Relaxed structures from a DFT study of one Ne atom in fluorosilicate glass (SiOF) with 7% F (modelled as Si36F8O68)

They can include metastable forms, forms that only their symmetry keeps from distorting, and reference structures, such as a clean host or a free molecule. Many lattices were held, and may come from another functional. Learned potentials proposed many of the starting structures, and made any amorphous part.

A cell of the film with one added Ne (8 F, 1 Ne, 68 O and 36 Si atoms), relaxed in r2SCAN+rVV10:
113
Lattice="11.8931 -0.1358 -0.2051 -0.1372 11.8298 0.1637 -0.206 0.1629 12.0272" pbc="T T T"
F 10.081 0.4 0.018
O 5.892 3.298 0.055
O 11.108 3.769 0.186
Si 0.652 3.218 0.657
O 0.473 1.62 0.814
F 3.164 11.768 0.788
O 7.13 8.028 0.877
O 6.111 5.612 1.283
O 2.326 7.025 1.329
Si 5.582 4.087 1.427
O 3.993 4.05 1.766
O 1.309 3.882 1.955
Si 6.567 6.996 1.975
Si 3.346 11.429 2.314
O 4.252 10.096 2.432
O 6.402 3.367 2.617
O 5.263 7.654 2.656
F 9.882 2.127 2.806
Si 2.695 4.09 2.75
O 4.192 0.869 2.863
Si 2.065 6.964 2.919
O 1.908 11.151 2.963
O 11.641 0.315 3.09
O 7.71 6.728 3.092
O 0.487 7.156 3.21
Si 4.367 8.778 3.369
O 11.698 9.552 3.357
O 2.605 5.538 3.467
O 2.9 8.156 3.645
O 2.764 2.893 3.835
Si 10.559 1.193 3.884
Si 11.561 8.055 3.942
Si 0.581 11.062 3.861
O 10.008 7.645 4.007
Si 3.842 1.74 4.194
Si 6.537 3.018 4.175
O 7.621 1.867 4.406
Si 8.469 7.365 4.376
O 9.496 0.183 4.591
O 5.141 2.485 4.765
O 7.712 8.728 4.787
O 5.064 9.186 4.771
O 6.818 11.155 4.86
O 11.245 2.121 4.991
O 6.974 4.33 4.994
Si 7.994 0.486 5.12
O 3.306 0.735 5.314
Si 6.506 9.642 5.317
O 0.944 11.205 5.441
O 0.393 8.174 5.583
F 9.473 4.033 5.7
O 8.4 6.377 5.659
Si 8.133 4.828 5.987
Si 2.048 0.288 6.214
O 0.604 4.138 6.511
Si 0.075 2.609 6.584
O 7.93 0.627 6.724
O 1.327 1.611 6.771
F 6.439 9.561 6.896
Si 0.252 8.106 7.175
O 10.757 8.717 7.369
O 7.746 4.499 7.508
O 2.706 5.464 7.49
O 10.987 2.298 7.642
Si 1.101 5.182 7.628
O 0.253 6.549 7.577
O 2.472 11.267 7.607
Ne 4.774 1.687 7.818
F 11.302 11.2 7.791
O 1.482 8.831 7.93
O 5.215 4.752 8.146
Si 8.229 0.031 8.188
O 8.887 10.442 8.212
Si 10.416 9.968 8.317
Si 3.88 5.524 8.614
Si 2.3 10.052 8.627
Si 6.709 4.589 8.74
F 9.368 6.836 8.714
O 4.293 7.043 8.912
O 9.117 1.093 9.008
Si 10.41 2.05 9.111
O 0.859 4.518 9.092
O 3.765 9.554 9.057
O 6.741 11.648 9.204
O 7.136 5.879 9.637
O 6.774 3.269 9.668
O 9.97 3.457 9.779
O 10.857 9.677 9.839
Si 4.237 8.287 9.93
O 3.3 4.853 9.985
Si 8.521 6.627 10.033
O 1.499 10.508 9.956
O 11.446 1.291 10.113
Si 1.739 4.785 10.423
O 5.673 8.533 10.577
O 8.236 8.076 10.663
Si 6.421 11.644 10.789
Si 0.31 10.03 10.934
O 9.376 5.701 11.037
F 4.869 11.391 10.954
O 1.276 6.194 11.072
O 3.19 8.004 11.129
Si 6.915 2.834 11.231
Si 9.644 4.114 11.227
O 6.895 1.223 11.32
Si 7.008 8.813 11.421
O 1.474 3.597 11.454
O 7.218 10.418 11.498
Si 11.399 0.666 11.612
O 0.692 8.668 11.7
O 8.312 3.41 11.823
Si 1.819 7.52 11.816
O 0.02 11.168 12.038

A cell of the film with one added Ne (8 F, 1 Ne, 68 O and 36 Si atoms), relaxed in r2SCAN+rVV10:
113
Lattice="11.8931 -0.1358 -0.2051 -0.1372 11.8298 0.1637 -0.206 0.1629 12.0272" pbc="T T T"
F 10.084 0.397 0.017
O 5.891 3.295 0.049
O 11.104 3.767 0.192
Si 0.65 3.218 0.661
O 0.472 1.62 0.82
F 3.173 11.772 0.794
O 7.138 8.022 0.869
O 6.111 5.607 1.28
O 2.33 7.021 1.329
Si 5.585 4.08 1.425
O 3.997 4.04 1.769
O 1.311 3.884 1.956
Si 6.572 6.992 1.969
Ne 7.814 11.708 2.079
Si 3.352 11.428 2.319
O 4.258 10.095 2.435
O 6.411 3.358 2.609
O 5.271 7.654 2.65
F 9.879 2.117 2.805
Si 2.698 4.085 2.751
O 4.197 0.864 2.873
Si 2.072 6.96 2.92
O 1.912 11.148 2.963
O 11.641 0.309 3.094
O 7.717 6.721 3.084
O 0.496 7.152 3.214
Si 4.375 8.775 3.368
O 11.702 9.547 3.359
O 2.614 5.533 3.467
O 2.909 8.152 3.644
O 2.761 2.886 3.834
Si 10.556 1.185 3.885
Si 11.566 8.05 3.943
Si 0.585 11.058 3.862
O 10.015 7.633 4.002
Si 3.844 1.741 4.2
Si 6.541 3.016 4.17
O 7.619 1.86 4.409
Si 8.473 7.364 4.366
O 9.496 0.176 4.595
O 5.142 2.496 4.761
O 7.723 8.735 4.761
O 5.072 9.177 4.772
O 6.813 11.153 4.893
O 11.237 2.118 4.992
O 6.984 4.33 4.983
Si 7.997 0.484 5.13
O 3.313 0.743 5.328
Si 6.514 9.63 5.32
O 0.953 11.201 5.441
O 0.392 8.175 5.587
F 9.48 4.049 5.702
O 8.391 6.385 5.657
Si 8.134 4.833 5.984
Si 2.05 0.288 6.218
O 0.598 4.134 6.514
Si 0.068 2.605 6.585
O 7.946 0.639 6.733
O 1.32 1.606 6.772
F 6.458 9.513 6.897
Si 0.25 8.104 7.179
O 10.755 8.713 7.376
O 7.739 4.5 7.502
O 2.702 5.458 7.491
O 10.98 2.291 7.644
Si 1.097 5.177 7.63
O 0.251 6.546 7.578
O 2.471 11.267 7.612
F 11.303 11.196 7.794
O 1.481 8.829 7.933
O 5.208 4.742 8.148
Si 8.233 0.034 8.195
O 8.888 10.442 8.217
Si 10.416 9.967 8.322
Si 3.876 5.518 8.615
Si 2.3 10.049 8.629
Si 6.705 4.584 8.736
F 9.371 6.817 8.712
O 4.291 7.038 8.909
O 9.12 1.087 9.026
Si 10.412 2.046 9.117
O 0.855 4.515 9.094
O 3.766 9.549 9.055
O 6.736 11.651 9.197
O 7.133 5.873 9.635
O 6.776 3.262 9.663
O 9.973 3.456 9.782
O 10.858 9.678 9.845
Si 4.235 8.281 9.928
O 3.295 4.852 9.987
Si 8.519 6.618 10.029
O 1.501 10.504 9.96
O 11.453 1.291 10.117
Si 1.734 4.784 10.425
O 5.671 8.525 10.577
O 8.235 8.071 10.65
Si 6.418 11.638 10.783
Si 0.311 10.029 10.938
O 9.37 5.696 11.041
F 4.869 11.379 10.953
O 1.27 6.192 11.075
O 3.186 8 11.125
Si 6.914 2.828 11.226
Si 9.642 4.11 11.23
O 6.89 1.218 11.315
Si 7.01 8.807 11.413
O 1.469 3.595 11.456
O 7.221 10.413 11.485
Si 11.402 0.665 11.616
O 0.691 8.666 11.705
O 8.311 3.401 11.822
Si 1.818 7.516 11.817
O 0.025 11.168 12.043

A cell of the film with one added Ne (8 F, 1 Ne, 68 O and 36 Si atoms), relaxed in r2SCAN+rVV10:
113
Lattice="11.8931 -0.1358 -0.2051 -0.1372 11.8298 0.1637 -0.206 0.1629 12.0272" pbc="T T T"
F 10.075 0.369 0.005
O 5.887 3.263 0.042
O 11.105 3.741 0.171
Si 0.648 3.187 0.645
O 0.466 1.589 0.802
F 3.145 11.729 0.778
O 7.132 7.992 0.855
O 6.104 5.579 1.264
O 2.332 6.993 1.317
Si 5.578 4.053 1.414
O 3.99 4.013 1.757
O 1.305 3.85 1.944
Si 6.565 6.963 1.954
Si 3.335 11.392 2.304
O 4.248 10.065 2.419
O 6.403 3.337 2.603
O 5.263 7.626 2.634
Si 2.691 4.056 2.739
O 4.178 0.836 2.848
F 9.881 2.095 2.787
Si 2.067 6.933 2.906
O 1.902 11.104 2.96
O 11.643 0.287 3.086
O 7.707 6.692 3.072
O 0.489 7.132 3.19
Si 4.369 8.746 3.353
O 11.682 9.522 3.362
O 2.602 5.505 3.455
O 2.904 8.121 3.635
O 2.757 2.861 3.826
Si 10.555 1.164 3.871
Si 11.558 8.018 3.931
Si 0.575 11.028 3.86
O 10.009 7.594 3.991
Si 3.835 1.707 4.181
Si 6.533 2.991 4.162
O 7.622 1.846 4.401
Si 8.465 7.336 4.353
O 9.491 0.154 4.574
O 5.137 2.451 4.746
O 7.721 8.713 4.743
O 5.07 9.152 4.753
O 6.81 11.133 4.848
O 11.232 2.098 4.979
O 6.961 4.305 4.982
Si 7.991 0.46 5.109
O 3.304 0.703 5.305
Si 6.512 9.613 5.293
O 0.941 11.172 5.439
O 8.374 6.362 5.647
O 0.391 8.127 5.571
F 9.466 4.027 5.676
Si 8.121 4.809 5.972
Si 2.044 0.264 6.206
O 0.589 4.117 6.502
Si 0.066 2.585 6.57
O 7.931 0.596 6.713
O 1.323 1.591 6.75
F 6.458 9.516 6.871
Si 0.252 8.077 7.164
O 10.757 8.693 7.351
O 7.742 4.473 7.493
O 2.7 5.431 7.478
O 10.981 2.265 7.629
Si 1.095 5.153 7.622
O 0.252 6.524 7.583
O 2.465 11.253 7.607
F 11.302 11.173 7.788
Ne 4.716 1.741 7.857
O 1.482 8.81 7.91
O 5.212 4.729 8.129
O 8.887 10.413 8.203
Si 10.416 9.939 8.307
Si 8.091 11.831 8.341
Si 3.875 5.493 8.601
Si 2.297 10.028 8.617
Si 6.705 4.563 8.725
F 9.365 6.807 8.693
O 4.279 7.015 8.901
O 9.112 1.063 8.998
O 3.764 9.528 9.04
Si 10.406 2.019 9.099
O 0.857 4.485 9.084
O 6.737 11.617 9.188
O 7.134 5.852 9.623
O 6.769 3.243 9.653
O 9.967 3.427 9.765
O 10.856 9.639 9.828
Si 4.232 8.261 9.916
O 1.497 10.472 9.95
O 3.301 4.815 9.971
Si 8.52 6.6 10.014
O 11.442 1.259 10.101
Si 1.74 4.752 10.413
O 8.235 8.05 10.64
O 5.67 8.503 10.56
Si 6.419 11.615 10.775
Si 0.306 9.996 10.925
F 4.867 11.368 10.942
O 9.378 5.675 11.017
O 1.282 6.164 11.06
O 3.186 7.986 11.116
Si 6.912 2.806 11.215
Si 9.642 4.088 11.211
O 6.899 1.195 11.302
O 1.473 3.565 11.445
Si 7.006 8.782 11.402
O 7.215 10.388 11.483
Si 11.393 0.635 11.6
O 0.686 8.634 11.694
O 8.308 3.388 11.808
Si 1.819 7.49 11.805
O 0.012 11.136 12.027

A cell of the film with one added Ne (8 F, 1 Ne, 68 O and 36 Si atoms), relaxed in r2SCAN+rVV10:
113
Lattice="11.8931 -0.1358 -0.2051 -0.1372 11.8298 0.1637 -0.206 0.1629 12.0272" pbc="T T T"
F 10.079 0.421 0.018
O 5.893 3.306 0.055
O 11.101 3.806 0.228
F 3.254 0.074 0.616
Si 0.643 3.247 0.695
O 0.458 1.649 0.834
O 7.213 8.009 0.837
O 6.142 5.617 1.28
O 2.287 6.99 1.317
Si 5.594 4.099 1.429
O 4.005 4.079 1.772
Si 6.596 7.016 1.943
O 1.318 3.89 1.995
O 4.231 10.138 2.302
Si 3.331 11.48 2.281
O 6.41 3.37 2.618
O 5.274 7.708 2.551
F 9.911 2.147 2.796
Si 2.715 4.116 2.769
O 4.193 0.88 2.881
Si 2.07 6.983 2.913
O 1.913 11.161 2.956
O 11.666 0.34 3.105
O 7.704 6.768 3.1
O 0.5 7.178 3.241
Si 4.378 8.834 3.256
O 11.7 9.57 3.378
O 2.626 5.569 3.48
O 2.922 8.201 3.57
Si 10.576 1.217 3.885
O 2.808 2.928 3.862
Si 0.596 11.077 3.87
O 10.014 7.654 4.029
Si 11.566 8.075 3.967
Si 3.867 1.756 4.215
Si 6.56 3.049 4.181
O 7.684 1.94 4.439
Si 8.463 7.415 4.378
O 9.513 0.205 4.586
O 5.09 9.281 4.634
O 7.732 8.805 4.748
O 5.185 2.472 4.778
O 6.826 11.235 4.84
O 11.239 2.151 5.002
O 6.964 4.385 4.979
Si 8.023 0.536 5.127
Si 6.507 9.712 5.25
O 3.32 0.77 5.345
O 0.971 11.215 5.446
O 0.393 8.202 5.612
F 9.475 4.131 5.679
O 8.347 6.448 5.677
Si 8.116 4.886 5.982
Si 2.057 0.304 6.229
Ne 3.617 7.761 6.315
O 0.607 4.15 6.522
Si 0.071 2.624 6.597
O 7.958 0.649 6.732
O 1.314 1.615 6.785
F 6.384 9.592 6.824
Si 0.244 8.119 7.204
O 10.741 8.717 7.398
O 7.735 4.513 7.495
O 2.708 5.453 7.522
Si 1.101 5.185 7.647
O 0.264 6.559 7.595
O 2.478 11.279 7.622
O 10.978 2.321 7.654
F 11.297 11.206 7.781
O 1.459 8.855 7.971
Si 8.236 0.055 8.199
O 5.211 4.746 8.167
O 8.883 10.459 8.231
Si 10.412 9.984 8.331
Si 3.879 5.514 8.648
Si 2.3 10.07 8.649
Si 6.713 4.592 8.741
F 9.4 6.778 8.703
O 9.122 1.11 9.029
O 4.29 7.03 8.962
Si 10.414 2.07 9.129
O 0.851 4.51 9.104
O 3.763 9.55 9.066
O 6.737 11.679 9.202
O 7.144 5.884 9.632
O 6.793 3.274 9.671
O 9.982 3.474 9.811
O 10.866 9.714 9.852
O 3.295 4.836 10.011
Si 8.534 6.626 10.017
Si 4.238 8.293 9.954
O 1.514 10.542 9.982
O 11.457 1.307 10.122
Si 1.728 4.797 10.434
O 8.253 8.099 10.591
O 5.679 8.545 10.589
Si 6.431 11.655 10.792
Si 0.317 10.061 10.95
O 1.271 6.232 11.028
F 4.884 11.388 10.975
O 9.367 5.719 11.058
Si 6.921 2.842 11.237
O 3.195 8.032 11.161
O 6.902 1.232 11.33
Si 9.645 4.134 11.255
Si 7.04 8.82 11.391
O 1.457 3.635 11.49
O 7.246 10.427 11.479
Si 11.4 0.691 11.625
O 0.691 8.694 11.71
O 8.313 3.422 11.842
Si 1.81 7.535 11.811
O 0.024 11.194 12.059

A cell of the film with one added Ne (8 F, 1 Ne, 68 O and 36 Si atoms), relaxed in r2SCAN+rVV10:
113
Lattice="12.0532 0.0236 -0.2607 0.0233 12.0602 -0.1696 -0.2632 -0.1715 11.6149" pbc="T T T"
O 5.67 3.721 -0.169
Si 4.084 11.293 -0.067
O 10.873 2.6 0.104
O 3.216 7.322 0.062
O 8.94 0.85 0.449
O 11.081 8.503 0.456
O 5.584 11.074 0.525
O 7.086 7.176 0.652
O 3.516 2.573 0.917
Si 4.676 3.703 1.091
O 3.134 0.02 1.166
Si 9.871 1.936 1.204
O 3.989 5.127 1.273
Si 3.353 6.583 1.483
Si 2.94 1.429 1.914
O 8.86 3.005 1.865
Si 10.673 8.422 2.013
Si 6.077 11.247 2.044
O 1.862 6.523 2.076
Si 7.857 7.045 2.068
O 1.388 1.643 2.249
O 8.383 5.53 2.219
O 9.112 8.051 2.156
F 7.443 10.481 2.225
O 10.808 1.274 2.324
O 5.533 3.292 2.418
O 4.308 7.349 2.547
O 6.275 0.741 2.587
O 11.554 7.266 2.729
O 10.983 9.873 2.657
Si 8.888 4.203 2.946
O 4.92 10.603 2.953
Si 0.202 1.334 3.299
O 3.838 1.489 3.286
Si 5.408 1.925 3.289
O 6.827 7.34 3.275
Si 0.931 6.6 3.38
O 10.4 4.364 3.464
Si 5.313 7.33 3.818
O 0.44 11.935 3.783
O 0.802 5.09 3.935
Si 11.501 10.734 3.921
O 7.963 3.852 4.229
O 2.712 9.821 4.239
Si 11.757 4.097 4.275
Si 4.306 10.066 4.328
O 0.175 2.536 4.386
O 1.611 7.486 4.548
O 5.03 8.664 4.69
O 10.226 11.373 4.674
O 6.026 2.162 4.763
O 5.059 6.08 4.83
O 8.588 1.395 4.981
Si 7.533 2.61 5.149
Si 1.684 8.973 5.177
O 0.258 9.721 5.164
F 7.438 10.044 5.532
O 4.577 11.15 5.482
Si 9.593 0.435 5.807
O 11.556 4.455 5.841
F 11.354 7.044 6.058
F 10.745 1.326 6.422
Si 4.785 5.889 6.414
F 7.537 3.03 6.671
O 3.68 4.703 6.652
O 2.179 8.888 6.709
Si 11.88 5.731 6.772
O 8.848 11.78 6.855
Si 7.656 10.704 6.959
O 4.185 7.225 7.077
Si 4.753 11.184 7.08
O 6.148 5.526 7.186
O 1.412 5.898 7.285
O 6.314 11.49 7.391
Si 3.404 8.488 7.685
O 3.779 0.29 7.819
Si 2.521 4.826 7.771
O 4.41 9.757 7.756
O 8.041 9.525 7.99
O 1.728 3.46 8.102
O 8.516 5.539 8.237
O 11.154 5.552 8.18
Ne 0.089 11.069 8.156
Si 6.946 5.319 8.569
F 3.232 5.31 9.109
Si 9.858 5.52 9.127
O 11.707 2.437 9.245
O 6.66 3.85 9.172
O 2.906 8.143 9.179
Si 3.597 0.969 9.27
O 4.508 2.304 9.327
Si 1.226 2.717 9.452
O 2.051 1.344 9.558
Si 8.427 9.745 9.555
O 9.26 1.572 9.651
O 6.552 6.401 9.696
O 9.997 9.43 9.8
O 8.062 11.281 9.86
O 9.858 4.167 9.988
Si 10.374 2.65 10.127
Si 5.851 2.808 10.082
O 9.931 6.79 10.126
F 0.133 8.056 10.162
O 4.044 -0.103 10.372
O 6.753 1.507 10.413
Si 8.163 0.738 10.522
Si 10.72 8.156 10.488
O 7.613 8.73 10.488
F 1.542 3.681 10.674
Si 3.479 8.294 10.682
O 5.087 8.262 10.687
Si 6.529 7.58 10.788
O 3.053 9.744 11.254

A cell of the film with one added Ne (8 F, 1 Ne, 68 O and 36 Si atoms), relaxed in r2SCAN+rVV10:
113
Lattice="12.0532 0.0236 -0.2607 0.0233 12.0602 -0.1696 -0.2632 -0.1715 11.6149" pbc="T T T"
O 5.666 3.722 -0.168
Si 4.084 11.293 -0.065
O 10.871 2.606 0.111
O 3.208 7.323 0.06
O 8.937 0.858 0.452
O 11.076 8.498 0.46
O 5.583 11.072 0.528
O 7.095 7.171 0.641
O 3.513 2.574 0.919
Si 4.671 3.705 1.092
O 3.133 0.02 1.167
Si 9.868 1.942 1.209
O 3.984 5.13 1.273
Si 3.341 6.583 1.481
Si 2.937 1.43 1.916
O 8.857 3.01 1.873
Si 10.667 8.422 2.017
Si 6.076 11.25 2.047
O 1.847 6.518 2.067
Si 7.852 7.049 2.065
O 8.381 5.537 2.231
O 9.105 8.058 2.161
F 7.442 10.486 2.23
O 10.805 1.278 2.328
O 1.385 1.643 2.252
O 5.53 3.295 2.419
O 6.272 0.745 2.586
O 4.286 7.352 2.551
O 11.545 7.265 2.736
O 10.982 9.875 2.656
Si 8.886 4.208 2.955
O 4.918 10.607 2.956
Si 0.199 1.336 3.302
O 3.836 1.489 3.288
Si 5.405 1.928 3.29
O 6.808 7.35 3.256
Si 0.924 6.6 3.378
O 10.398 4.367 3.473
Si 5.3 7.333 3.814
O 0.436 11.937 3.787
O 0.8 5.091 3.937
Si 11.498 10.734 3.922
O 7.96 3.86 4.238
O 2.707 9.827 4.239
Si 11.757 4.1 4.281
Si 4.301 10.069 4.33
O 0.173 2.538 4.39
O 1.613 7.489 4.539
O 5.021 8.665 4.69
O 10.22 11.372 4.673
O 6.024 2.164 4.764
O 5.058 6.082 4.826
O 8.587 1.4 4.975
Si 7.53 2.612 5.151
Si 1.682 8.973 5.174
O 0.254 9.719 5.164
F 7.438 10.033 5.535
O 4.574 11.152 5.485
Ne 8.552 7.152 5.619
Si 9.588 0.436 5.802
O 11.558 4.461 5.846
F 11.377 7.054 6.064
F 10.741 1.325 6.419
Si 4.788 5.888 6.411
F 7.535 3.022 6.676
O 3.686 4.7 6.652
O 2.178 8.881 6.706
Si 11.889 5.735 6.778
O 8.839 11.785 6.849
Si 7.655 10.701 6.958
O 4.187 7.222 7.079
Si 4.751 11.183 7.082
O 6.153 5.525 7.179
O 1.421 5.896 7.293
O 6.312 11.483 7.393
Si 3.402 8.484 7.683
O 3.779 0.289 7.823
Si 2.53 4.822 7.775
O 4.406 9.754 7.756
O 8.049 9.527 7.991
O 1.734 3.458 8.106
O 8.518 5.534 8.235
O 11.156 5.559 8.183
Si 6.947 5.321 8.564
F 3.245 5.304 9.111
Si 9.858 5.523 9.127
O 6.657 3.856 9.173
O 2.905 8.141 9.178
Si 3.598 0.969 9.274
O 4.507 2.305 9.327
O 11.711 2.443 9.253
Si 1.23 2.719 9.458
O 2.052 1.344 9.564
Si 8.429 9.75 9.557
O 9.263 1.579 9.655
O 6.552 6.41 9.684
O 9.997 9.433 9.807
O 8.067 11.287 9.859
O 9.861 4.173 9.992
Si 10.376 2.657 10.134
Si 5.849 2.812 10.083
O 9.924 6.794 10.124
F 0.13 8.051 10.167
O 4.047 -0.101 10.375
O 6.753 1.512 10.412
Si 8.164 0.744 10.524
Si 10.718 8.156 10.492
O 7.608 8.739 10.486
F 1.549 3.685 10.677
Si 3.476 8.294 10.682
O 5.083 8.259 10.69
Si 6.528 7.582 10.782
O 3.052 9.745 11.253

A cell of the film with one added Ne (8 F, 1 Ne, 68 O and 36 Si atoms), relaxed in r2SCAN+rVV10:
113
Lattice="12.0532 0.0236 -0.2607 0.0233 12.0602 -0.1696 -0.2632 -0.1715 11.6149" pbc="T T T"
O 5.677 3.717 -0.171
Si 4.088 11.289 -0.069
O 10.878 2.596 0.103
O 3.218 7.32 0.058
Ne 0.073 11.586 0.062
O 8.945 0.845 0.447
O 11.084 8.5 0.451
O 5.587 11.068 0.522
O 7.089 7.176 0.649
O 3.521 2.57 0.913
Si 4.68 3.701 1.087
O 3.138 0.017 1.164
Si 9.875 1.932 1.201
O 3.994 5.126 1.266
Si 3.356 6.581 1.479
Si 2.943 1.428 1.911
O 8.862 3.003 1.858
Si 10.677 8.419 2.009
Si 6.08 11.246 2.041
O 1.866 6.518 2.072
Si 7.86 7.044 2.064
O 1.391 1.642 2.245
O 8.387 5.529 2.214
O 9.116 8.049 2.153
F 7.446 10.481 2.225
O 10.809 1.275 2.325
O 5.536 3.292 2.416
O 4.311 7.346 2.543
O 6.276 0.74 2.58
O 10.989 9.872 2.648
O 11.558 7.264 2.725
Si 8.892 4.2 2.94
O 4.923 10.604 2.951
Si 0.206 1.332 3.295
O 3.84 1.487 3.283
Si 5.41 1.924 3.285
O 6.83 7.337 3.271
Si 0.934 6.597 3.376
O 10.403 4.359 3.458
Si 5.316 7.328 3.814
O 0.445 11.933 3.778
O 0.804 5.087 3.932
Si 11.505 10.731 3.914
O 7.966 3.85 4.222
O 2.714 9.819 4.233
Si 11.76 4.094 4.271
Si 4.309 10.064 4.325
O 0.18 2.534 4.383
O 1.615 7.483 4.543
O 5.032 8.662 4.685
O 10.228 11.369 4.665
O 6.03 2.158 4.759
O 5.063 6.078 4.826
O 8.591 1.393 4.972
Si 7.537 2.607 5.143
Si 1.688 8.97 5.171
O 0.261 9.717 5.157
F 7.438 10.041 5.527
O 4.577 11.148 5.481
Si 9.595 0.431 5.797
O 11.555 4.451 5.837
F 11.355 7.04 6.056
F 10.748 1.32 6.414
Si 4.789 5.886 6.411
O 3.684 4.7 6.649
F 7.544 3.027 6.664
O 2.183 8.884 6.704
Si 11.882 5.726 6.769
O 8.849 11.778 6.846
Si 7.658 10.701 6.954
O 4.189 7.222 7.075
Si 4.755 11.182 7.078
O 6.152 5.522 7.183
O 1.414 5.893 7.28
O 6.317 11.487 7.388
Si 3.407 8.485 7.681
O 3.783 0.288 7.819
Si 2.525 4.822 7.767
O 4.412 9.754 7.754
O 8.045 9.522 7.984
O 1.734 3.456 8.101
O 8.519 5.535 8.235
O 11.157 5.546 8.177
Si 6.949 5.315 8.566
F 3.234 5.309 9.105
Si 9.861 5.515 9.124
O 11.713 2.435 9.244
O 6.665 3.846 9.168
O 2.907 8.14 9.175
Si 3.602 0.966 9.27
O 4.512 2.301 9.327
Si 1.232 2.714 9.452
Si 8.43 9.741 9.549
O 2.055 1.341 9.559
O 9.267 1.567 9.649
O 6.554 6.396 9.694
O 9.999 9.423 9.793
O 8.068 11.277 9.855
O 9.861 4.162 9.986
Si 10.379 2.646 10.126
Si 5.857 2.804 10.08
O 9.935 6.784 10.123
F 0.137 8.052 10.16
O 4.049 -0.106 10.371
O 6.759 1.503 10.41
Si 8.169 0.733 10.52
Si 10.723 8.151 10.484
O 7.615 8.727 10.481
F 1.548 3.681 10.672
Si 3.481 8.291 10.678
O 5.088 8.259 10.682
Si 6.531 7.577 10.783
O 3.054 9.742 11.251

A cell of the film with one added Ne (8 F, 1 Ne, 68 O and 36 Si atoms), relaxed in r2SCAN+rVV10:
113
Lattice="12.0532 0.0236 -0.2607 0.0233 12.0602 -0.1696 -0.2632 -0.1715 11.6149" pbc="T T T"
O 5.671 3.723 -0.172
Si 4.083 11.289 -0.064
O 10.869 2.603 0.107
O 3.217 7.318 0.06
O 8.938 0.85 0.448
O 11.077 8.501 0.456
O 5.582 11.067 0.529
O 7.086 7.179 0.65
O 3.519 2.569 0.912
Si 4.677 3.701 1.089
O 3.127 0.015 1.164
Si 9.869 1.934 1.204
O 3.988 5.124 1.275
Si 3.352 6.581 1.482
Si 2.941 1.427 1.91
O 8.859 3.002 1.87
Si 10.671 8.421 2.014
Si 6.081 11.245 2.046
O 1.86 6.521 2.073
Si 7.853 7.046 2.067
O 8.375 5.529 2.216
O 9.111 8.049 2.159
F 7.445 10.475 2.226
O 10.808 1.267 2.318
O 1.39 1.646 2.252
O 5.537 3.289 2.414
O 4.305 7.348 2.547
O 6.286 0.739 2.583
O 11.553 7.266 2.729
O 10.983 9.873 2.656
Si 8.883 4.204 2.947
O 4.924 10.608 2.959
Si 0.201 1.334 3.296
O 3.846 1.481 3.275
Si 5.413 1.921 3.282
O 6.823 7.341 3.273
Si 0.93 6.6 3.379
O 10.393 4.373 3.467
Si 5.31 7.33 3.817
O 0.442 11.936 3.783
O 0.8 5.089 3.933
Si 11.502 10.734 3.919
O 7.957 3.854 4.229
O 2.711 9.822 4.235
Si 11.752 4.101 4.274
Si 4.305 10.067 4.33
O 0.159 2.538 4.379
O 1.612 7.486 4.545
O 5.027 8.664 4.69
O 10.227 11.375 4.671
O 6.024 2.159 4.76
O 5.056 6.079 4.828
O 8.588 1.397 4.977
Si 7.53 2.609 5.148
Si 1.685 8.972 5.174
O 0.259 9.721 5.162
F 7.438 10.044 5.529
O 4.571 11.149 5.488
Si 9.593 0.436 5.803
Ne 2.617 1.888 5.793
O 11.556 4.456 5.841
F 11.355 7.045 6.059
F 10.745 1.326 6.42
Si 4.785 5.886 6.413
F 7.534 3.026 6.67
O 3.68 4.701 6.655
O 2.182 8.886 6.706
Si 11.881 5.732 6.773
O 8.847 11.781 6.851
Si 7.657 10.703 6.956
O 4.185 7.222 7.078
Si 4.754 11.179 7.085
O 6.149 5.524 7.183
O 1.413 5.9 7.285
O 6.316 11.486 7.391
Si 3.404 8.485 7.684
O 3.781 0.28 7.832
Si 2.522 4.829 7.775
O 4.414 9.75 7.758
O 8.046 9.525 7.986
O 1.727 3.467 8.114
O 8.517 5.539 8.232
O 11.154 5.552 8.181
Si 6.947 5.319 8.566
F 3.236 5.315 9.111
Si 9.857 5.52 9.125
O 6.662 3.85 9.169
O 2.903 8.14 9.177
Si 3.599 0.968 9.277
O 4.509 2.304 9.326
O 11.71 2.44 9.252
Si 1.228 2.72 9.462
O 2.053 1.347 9.563
Si 8.429 9.745 9.552
O 9.262 1.572 9.651
O 6.554 6.4 9.694
O 9.998 9.428 9.799
O 8.065 11.281 9.857
O 9.854 4.167 9.987
Si 10.373 2.652 10.13
Si 5.853 2.809 10.08
O 9.928 6.789 10.125
F 0.132 8.049 10.165
O 4.048 -0.1 10.381
O 6.753 1.508 10.411
Si 8.164 0.738 10.521
Si 10.719 8.153 10.489
O 7.612 8.732 10.483
F 1.543 3.683 10.685
Si 3.478 8.291 10.68
O 5.085 8.26 10.682
Si 6.528 7.58 10.784
O 3.053 9.741 11.252
